Relaxed structures: amorphous Ge17S53Te30

A learned potential made each cell by melting and quenching, and DFT then relaxed it at 0 K.

A cell of the glass, with its volume free (Ge17S53Te30), relaxed in r2SCAN+rVV10:
100
Lattice="14.4595 0 0 0 14.4595 0 0 0 14.4595" pbc="T T T"
S 13.212 1.337 0.027
S 12.971 5.383 0.06
Ge 8.803 7.357 0.055
S 12.97 8.982 0.298
Te 1.1 13.618 0.34
Te 4.692 3.335 0.411
Ge 3.454 11.051 0.418
S 8.229 9.479 0.603
Te 7.376 2.931 0.726
Ge 6.144 8.621 0.651
Ge 14.129 7.151 0.79
S 1.593 10.103 1.225
S 10.06 6.152 1.433
Te 11.018 12.396 1.491
S 1.243 3.553 1.551
Te 4.404 14.312 1.974
S 4.542 11.875 2.198
Te 9.15 14.186 2.279
S 3.501 7.734 2.496
S 5.315 8.584 2.769
S 0.176 7.011 2.989
Ge 1.481 5.174 3.074
Te 10.341 10.132 3.071
S 3.683 5.725 3.16
S 12.816 1.037 3.438
Te 8.932 6.838 3.513
S 6.754 1.714 3.682
S 7.169 5.223 3.729
S 13.802 11.249 3.692
Te 2.806 1.195 3.763
Ge 10.749 0.929 3.999
S 10.141 3.163 4.072
Ge 8.001 3.337 4.607
S 2.068 9.771 4.565
Te 7.936 11.105 4.567
Te 13.118 3.759 4.742
S 1.07 4.037 4.976
Te 12.13 10.256 5.168
Te 1.034 11.915 5.285
S 3.88 9.646 5.492
Te 5.336 12.252 5.619
Te 7.241 8.616 5.699
Ge 6.053 1.333 5.801
S 10.288 14.264 5.907
S 14.104 0.259 6.045
S 3.818 1.193 5.965
Te 12.42 6.309 5.967
S 7.352 2.95 6.729
Te 5.277 5.901 6.771
Te 0.817 6.766 6.751
S 6.763 13.933 6.752
Ge 12.139 14.325 7.116
S 0.223 9.062 7.263
Te 9.27 8.391 7.492
Te 3.54 11.372 7.62
S 0.794 0.037 7.79
Te 3.452 7.635 7.957
S 12.429 12.364 8.212
Te 11.426 5.384 8.416
S 12.006 1.549 8.577
S 0.588 3.511 8.673
S 7.883 10.07 8.768
S 13.589 9.136 9.018
Ge 14.176 1.498 9.101
Te 6.662 5.223 9.115
S 9.112 13.306 9.203
S 3.5 12.971 9.59
Te 13.676 5.046 9.92
S 8.95 2.314 10.024
Ge 11.05 12.475 9.968
Te 2.964 6.21 10.314
Te 0.329 10.774 10.317
Te 6.412 12.303 10.325
Ge 8.868 9.918 10.746
S 11.059 10.396 10.805
Ge 9.377 0.296 10.903
Te 5.539 6.922 10.911
S 4.17 11.551 10.909
S 0.155 0.579 11.08
S 5.321 2.634 11.122
S 8.789 7.684 11.152
Ge 7.453 2.333 11.694
S 11.305 13.949 11.655
S 11.9 3.245 12.039
S 1.211 9.448 12.124
S 7.731 11.306 12.075
S 7.836 0.296 12.522
Ge 13.769 2.115 12.482
S 1.111 3.483 12.456
S 10.095 7.297 12.672
Te 4.359 1.369 12.967
S 8.301 3.85 13.122
S 2.866 12.679 13.458
S 4.684 9.564 13.701
S 13.829 12.321 13.653
Te 10.89 2.129 14.033
Ge 0.199 10.262 13.964
Ge 0.609 4.706 14.2
S 1.593 6.716 14.159
S 6.694 6.604 14.336

A cell of the glass, with its volume free (Ge17S53Te30), relaxed in r2SCAN+rVV10:
100
Lattice="14.4017 0 0 0 14.4017 0 0 0 14.4017" pbc="T T T"
S 14.349 9.137 0.101
Te 3.966 9.775 0.28
S 5.062 5.39 0.602
S 11.449 12.697 0.645
Te 2.643 13.312 0.726
S 11.815 2.364 0.917
Te 2.706 5.763 1.005
S 3.678 2.206 1.311
Te 0.086 13.701 1.274
S 7.34 2.735 1.428
Te 6.361 10.546 1.45
Te 13.998 2.451 1.892
Ge 5.341 3.611 1.89
Te 8.848 4.561 2.015
Te 10.069 11.144 2.21
Te 3.025 8.139 2.31
Te 13.524 9.166 2.42
S 12.511 6.984 2.561
Te 7.206 6.574 2.983
S 14.147 5.952 3.434
S 5.118 14.327 3.366
Ge 3.874 1.725 3.51
S 11.694 12.373 3.65
S 13.482 4.107 3.779
S 5.863 11.098 3.769
S 4.903 3.631 4.1
Te 3.014 11.501 4.089
S 0.464 11.676 4.207
S 1.789 1.459 4.268
Te 10.368 2.54 4.277
S 8.675 0.914 4.379
S 9.334 9.681 4.383
S 12.408 1.225 5.061
Te 8.938 6.787 5.18
Te 5.904 8.883 5.343
S 12.929 9.247 5.341
S 11.027 12.486 5.565
Te 5.679 13.426 5.694
Te 3.185 9.278 5.764
Ge 10.895 10.263 5.816
S 14.265 10.707 5.92
S 4.966 6.606 6.178
Te 7.182 1.251 6.33
S 8.166 4.74 6.297
Ge 1.675 1.47 6.514
S 0.754 13.849 6.736
Ge 12.781 2.216 6.975
S 0.406 3.133 7.236
S 3.662 1.931 7.415
S 11.364 3.929 7.361
Ge 6.57 5.786 7.432
Te 11.159 7.378 7.734
Te 6.842 11.511 7.859
S 10.682 9.756 7.979
Te 8.583 13.469 8.473
S 2.989 12.068 8.646
S 12.344 0.786 8.666
S 2.695 5.931 8.733
S 7.373 7.459 8.695
S 5.939 4.075 8.77
S 0.727 8.844 8.757
Ge 1.117 13.258 8.852
S 12.209 4.347 9.219
S 13.665 12.137 9.413
Ge 3.323 1.512 9.601
Te 9.31 6.39 9.625
Ge 2.325 7.789 9.902
Ge 4.293 4.924 9.971
S 4.202 9.009 9.97
S 5.091 0.279 10.143
S 1.297 0.708 10.08
S 9.468 2.002 10.067
Ge 11.679 2.352 10.099
Ge 0.007 10.249 10.357
Ge 3.338 10.976 10.56
Te 10.103 12.278 10.555
Te 8.475 10.056 10.751
S 3.281 3.229 11.023
S 12.685 9.142 11.212
Te 0.497 5.227 11.62
S 4.957 6.154 11.736
S 12.93 2.097 11.935
S 1.55 10.779 11.877
S 4.934 11.701 11.933
S 1.874 7.186 12.01
Te 7.229 5.526 12.103
Ge 8.924 2.49 12.178
Ge 4.542 13.916 12.188
S 6.796 3.115 12.264
Te 7.932 13.526 12.621
S 10.116 4.325 12.708
S 2.45 14.268 12.875
S 11.733 11.718 13.285
Ge 12.075 3.543 13.431
Te 8.386 9.432 13.403
Ge 12.437 9.563 13.421
S 9.414 0.78 13.519
S 5.894 0.005 13.848
Te 10.605 7.737 13.823
Te 13.395 5.751 13.903

A cell of the glass, with its volume free (Ge17S53Te30), relaxed in r2SCAN+rVV10:
100
Lattice="14.4995 0 0 0 14.4995 0 0 0 14.4995" pbc="T T T"
S 13.898 1.94 0.2
Te 10.131 3.456 0.469
S 5.707 4.807 0.505
S 3.152 2.12 0.569
Ge 12.279 11.578 0.609
Ge 4.909 0.764 0.672
Te 13.709 7.436 0.701
S 14.144 12.81 0.749
S 10.334 12.648 0.939
S 13.53 3.708 1.115
S 6.766 1.581 1.642
Ge 3.963 3.933 1.554
S 4.124 13.394 1.579
S 2.278 5.376 1.676
S 5.129 9.986 2.082
Te 9.566 5.736 2.232
S 12.045 10.145 2.357
Te 0.98 8.697 2.463
Te 13.603 14.397 2.483
Ge 10.254 11.382 2.805
Te 0.637 4.079 2.898
S 8.518 10.019 3.097
Te 6.644 11.563 3.254
Ge 6.057 2.146 3.686
S 4.365 3.571 3.737
Ge 3.809 13.993 3.695
Te 11.586 5.162 3.861
S 2.145 0.866 4.211
S 11.102 2.703 4.193
S 13.872 12.937 4.442
S 6.784 6.69 4.534
Te 13.813 8.324 4.539
S 3.035 12.088 4.539
S 10.667 12.6 4.631
Te 8.503 13.707 4.744
S 5.605 0.251 4.806
S 12.823 1.942 4.83
S 7.743 3.056 4.807
Ge 1.382 13.494 5.187
S 2.347 6.327 5.405
S 10.164 8.406 5.56
S 3.586 7.969 5.719
Ge 6.858 4.854 5.846
S 0.526 6.746 6.119
Ge 8.205 7.464 6.098
S 4.88 4.4 6.836
S 1.31 10.292 6.905
Te 13.351 3.105 7.108
S 8.553 5.512 7.133
S 12.612 11.227 7.092
S 7.344 9.09 7.362
S 4.731 11.566 7.422
S 1.527 13.81 7.401
S 11.189 3.834 7.455
Te 11.402 7.619 7.483
Te 8.189 13.31 7.507
S 3.655 8.186 7.747
Te 12.363 13.626 7.676
Ge 2.555 11.899 7.87
S 4.712 0.311 8.023
S 2.253 2.963 8.023
S 14.168 10.439 8.135
Te 7.199 1.201 8.339
Ge 5.746 8.144 8.585
Te 10.008 2.176 9.141
Ge 4.881 4.896 9.051
Ge 3.689 1.719 9.264
Te 10.939 9.544 9.419
S 14.058 5.056 9.567
Ge 4.835 11.362 9.646
S 6.468 6.301 9.671
Ge 1.533 4.149 9.755
S 3.025 5.819 9.949
S 2.676 11.772 10.1
S 5.244 3.054 10.262
Te 12.433 13.204 10.332
S 5.502 9.386 10.411
S 6.214 12.867 10.576
S 2.267 0.96 10.846
Te 10.548 4.798 10.828
Te 9.794 12.768 10.995
Te 0.118 8.222 11.163
Te 9.496 8.174 11.334
Te 12.861 3.3 11.447
S 1.686 2.787 11.602
Te 9.123 0.843 11.758
S 11.188 6.774 12.296
Te 0.177 10.534 12.525
Ge 5.708 12.725 12.747
Te 8.571 4.07 12.857
Te 4.499 5.236 12.937
S 5.43 0.429 13.045
S 12.275 10.645 13.093
Te 11.605 1.309 13.198
Te 0.808 6.416 13.224
S 4.032 11.362 13.256
Te 3.707 7.762 13.509
S 6.173 8.372 13.564
S 7.289 11.841 14.04
Ge 5.698 10.31 14.466

A cell of the glass, with its volume free (Ge17S53Te30), relaxed in r2SCAN+rVV10:
100
Lattice="14.3621 0 0 0 14.3621 0 0 0 14.3621" pbc="T T T"
S 5.406 0.982 0.004
Te 9.484 9.969 0.023
Ge 13.761 2.543 0.13
S 11.135 6.745 0.16
Ge 10.555 1.594 0.355
Te 3.93 8.094 0.394
S 6.2 4.528 0.45
S 12.584 0.744 0.755
S 2.749 13.09 1.065
S 8.88 0.324 1.171
Te 12.006 11.595 1.237
S 1.165 10.2 1.293
S 10.326 3.517 1.494
Te 13.565 8.626 1.835
S 14.098 3.821 1.929
S 11.651 6.734 2.109
Te 0.623 12.366 2.083
Te 5.321 7.355 2.57
Te 5.856 3.394 2.893
Ge 12.109 3.429 2.862
S 0.758 7.09 2.93
Te 3.975 12.103 2.939
S 2.805 1.644 2.97
Te 6.7 9.89 3.062
Te 6.297 13.499 3.172
Te 3.272 4.084 3.451
S 1.167 0.898 3.824
Te 9.047 8.512 3.803
S 8.312 6.255 3.946
Te 11.23 11.822 3.852
S 12.126 1.547 4.101
S 12.043 4.875 4.564
S 2.484 9.362 4.793
Ge 0.746 7.922 5.004
Te 13.54 11.142 5.181
Te 5.697 1.831 5.443
Te 6.541 11.47 5.456
S 1.681 14.165 5.541
S 9.358 0.286 5.644
Ge 12.506 3.026 5.72
S 13.257 8.836 5.879
Te 8.36 2.558 6.063
S 1.009 6.002 6.12
Te 7.604 5.836 6.285
S 0.275 3.021 6.414
S 2.495 10.542 6.473
Te 4.201 3.784 6.854
Ge 0.553 0.955 7.137
Te 10.12 6.705 7.112
S 6.901 9.678 7.325
S 10.131 11.606 7.33
S 11.072 3.105 7.414
S 12.992 14.218 7.473
Ge 9.147 13.604 7.562
S 4.175 7.534 7.665
S 6.91 13.548 7.785
Te 14.197 6.183 8.237
Te 2.289 8.921 8.269
Ge 8.696 10.243 8.446
Ge 11.741 1.326 8.604
S 1.863 1.25 8.95
Te 5.574 3.34 9.205
S 1.176 12.111 9.298
S 9.957 0.289 9.406
Te 9.88 8.124 9.415
S 6.465 5.567 9.499
S 4.599 11.685 9.577
Te 1.647 4.931 9.804
Ge 4.788 7.074 9.756
Ge 6.581 12.633 9.798
S 13.008 2.292 10.167
S 13.804 9.314 10.351
S 8.243 11.312 10.416
Ge 1.299 14.032 10.417
S 10.198 4.621 10.827
S 2.873 6.708 10.898
S 6.649 0.154 10.994
S 5.782 8.64 11.028
Ge 0.698 10.953 11.146
S 13.692 14.017 11.557
Ge 11.558 3.068 11.698
Ge 3.868 11.985 11.673
S 7.36 2.915 11.836
S 2.961 14.011 11.916
S 2.57 10.227 12.142
Te 10.888 10.185 12.06
S 3.847 3.518 12.167
Te 12.968 8.322 12.427
S 10.332 1.402 12.507
Te 8.676 4.779 12.712
S 14.231 12.381 12.693
Te 5.953 7.188 12.967
S 12.879 4.098 13.143
Ge 6.486 13.865 13.115
S 5.505 11.85 13.215
Ge 5.7 2.975 13.321
S 1.317 1.688 13.864
S 8.513 13.323 14.056
Te 2.573 3.746 14.178
S 9.265 7.501 14.283

A cell of the glass, with its volume free (Ge17S53Te30), relaxed in r2SCAN+rVV10:
100
Lattice="14.3161 0 0 0 14.3161 0 0 0 14.3161" pbc="T T T"
S 0.621 1.278 0.051
Ge 9.77 3.25 0.103
Te 2.913 9.394 0.478
S 0.693 3.266 0.555
Te 0.749 7.674 0.687
Te 12.816 9.822 0.812
S 2.995 12.937 0.826
Ge 2.644 0.809 0.941
S 6.296 5.011 0.992
S 6.42 10.137 0.973
Ge 4.781 3.479 1.613
Te 12.372 13.539 1.66
Te 9.178 7.652 1.816
S 8.755 0.083 1.961
S 11.291 11.479 2.091
S 9.302 3.668 2.248
Ge 1.472 3.217 2.688
S 3.161 4.686 2.654
Te 11.944 7.326 2.722
Te 8.15 10.08 2.666
Ge 7.993 1.967 2.917
S 2.315 1.198 3.113
S 5.805 2.291 3.235
Te 0.652 7.316 3.396
S 11.954 0.35 3.768
Te 5.001 8.153 3.783
Te 2.839 9.842 3.904
S 14.043 3.611 4.006
Ge 9.773 14.226 3.97
S 6.481 12.394 4.282
Te 4.151 12.494 4.294
Te 0.13 11.933 4.397
Te 7.963 6.025 4.522
S 8.635 1.527 5.015
S 9.639 12.225 4.953
Te 11.368 6.873 5.456
Te 12.531 10.617 5.889
Ge 0.377 2.76 5.985
Te 8.431 8.391 5.953
S 6.489 4.838 6.106
S 2.614 2.825 6.167
Te 1.279 13.556 6.317
Te 5.683 8.731 6.39
Te 13.617 8.15 6.52
Te 7.724 12.54 6.485
S 13.794 0.831 6.636
S 2.692 6.423 6.795
S 10.009 4.057 7.361
S 14.166 4.261 7.574
Ge 2.083 4.457 7.605
S 4.325 0.207 7.713
S 10.412 0.47 7.702
Ge 7.84 4.425 7.811
Te 3.66 11.063 8.039
S 5.521 12.878 8.104
S 1.503 9.526 8.159
Ge 9.632 2.285 8.689
Ge 2.356 7.587 8.7
S 7.396 2.483 8.822
S 10.576 9.573 8.787
Te 11.111 7.139 8.872
S 7.582 6.251 9.142
Te 13.443 12.273 9.082
S 3.091 4.006 9.544
Te 10.501 13.233 9.619
S 4.322 7.542 9.731
Ge 3.326 14.301 9.728
S 1.439 1.218 9.817
Te 8.409 9.858 9.815
S 0.692 6.76 9.946
S 2.825 12.15 10.087
S 9.303 6.302 10.247
S 10.594 2.687 10.65
S 8.293 14.064 10.631
Ge 1.632 4.99 10.925
Te 14.064 14.272 10.946
S 4.985 0.608 11.105
Te 12.395 10.665 11.169
S 14.155 3.701 11.457
Ge 9.392 1.216 11.824
S 12.871 5.283 11.753
Ge 3.771 7.439 11.898
S 5.916 11.172 11.879
S 2.561 9.233 12.374
Te 9.148 9.197 12.378
Ge 5.016 13.163 12.447
S 2.821 5.554 12.71
S 5.793 7.561 12.832
Te 6.546 5.288 12.927
S 2.871 12.794 13.101
S 10.844 0.268 13.26
S 8.068 2.349 13.312
S 9.331 11.406 13.344
Te 13.969 11.622 13.338
S 10.296 5.345 13.688
Ge 7.146 11.577 13.722
S 12.338 5.453 13.754
S 11.63 2.046 13.93
S 6.378 13.643 14.14
S 4.107 2.175 14.238

A cell of the glass, with its volume free (Ge17S53Te30), relaxed in r2SCAN+rVV10:
100
Lattice="14.5057 0 0 0 14.5057 0 0 0 14.5057" pbc="T T T"
S 5.666 14.028 0.29
Te 2.358 7.2 0.392
S 13.792 3.089 0.6
S 1.743 0.314 1.013
Ge 8.648 3.278 1.096
Te 4.224 10.658 1.126
S 9.53 1.204 1.222
Te 9.87 9.785 1.24
Te 12.331 7.109 1.479
Te 13.901 11.225 1.695
S 3.233 0.631 2.377
Ge 6.081 13.525 2.37
S 8.256 12.812 2.531
Ge 13.539 2.351 2.69
Te 14.411 5.909 2.826
S 12.685 0.297 2.862
Te 8.55 7.083 2.856
Ge 10.76 1.467 3.043
S 8.24 3.85 3.15
Te 7.891 9.791 3.157
S 4.812 11.886 3.209
S 11.69 3.49 3.287
Te 11.684 10.778 3.257
Te 6.226 5.727 3.549
S 5.101 8.025 3.681
S 6.246 0.643 3.932
S 0.781 2.796 3.988
Ge 1.96 0.915 4.18
S 1.581 8.787 4.153
Ge 8.146 14.079 4.37
S 0.024 7.548 4.627
S 0.857 13.537 4.726
S 2.931 5.3 4.769
Ge 3.3 7.518 4.86
S 9.803 0.909 4.981
Te 10.078 5.784 5.711
S 6.293 4.897 5.948
S 8.059 12.488 5.927
S 3.175 1.087 6.039
S 10.312 9.614 6.203
Te 13.67 11.144 6.164
Ge 2.273 13.587 6.458
Ge 4.233 5.433 6.625
S 3.642 11.817 6.659
Te 11.863 13.114 6.845
Te 13.15 1.95 6.944
S 14.119 4.144 7.069
S 3.729 7.587 7.052
S 7.092 8.187 7.086
Ge 9.295 7.807 7.165
Te 12.197 9.141 7.619
S 10.821 2.777 7.705
S 5.755 14.42 7.836
S 10.807 4.739 7.905
Ge 7.713 13.403 7.914
S 3.375 4.15 8.225
S 1.381 13.504 8.514
S 9.22 0.276 8.815
Ge 2.934 11.922 8.781
S 6.862 3.136 8.872
S 8.016 11.405 8.883
S 10.335 7.785 9.097
S 12.356 12.576 9.171
Te 6.498 8.847 9.32
Te 13.556 4.638 9.366
S 2.272 9.873 9.398
S 11.469 10.801 9.473
Ge 4.804 3.278 9.731
S 5.111 6.96 9.977
Te 14.406 7.46 10.004
Ge 5.104 14.422 9.965
S 3.52 1.452 10.055
Ge 7.99 1.634 10.134
S 4.304 12.411 10.493
S 0.618 3.204 10.594
Te 0.391 10.438 10.798
S 7.481 11.601 10.847
S 8.229 5.577 11.244
S 9.63 2.405 11.434
S 6.654 0.469 11.474
Te 13.245 1.942 11.581
Ge 6.088 5.96 11.696
S 4.78 4.118 11.813
Te 9.499 11.275 12.133
Te 13.342 6.526 12.374
S 13.292 12.96 12.409
S 14.466 0.102 12.681
Ge 8.626 3.965 12.723
Te 1.384 5.482 13.039
Te 3.578 8.88 13.039
S 9.736 13.528 12.97
Te 1.839 11.019 13.229
Te 7.613 8.803 13.434
S 5.964 6.947 13.702
S 7.023 3.135 14.05
Te 6.359 11.632 14.146
S 10.054 4.538 14.333
Te 11.696 12.803 14.264
Te 13.538 9.029 14.448
Te 1.561 2.561 14.479
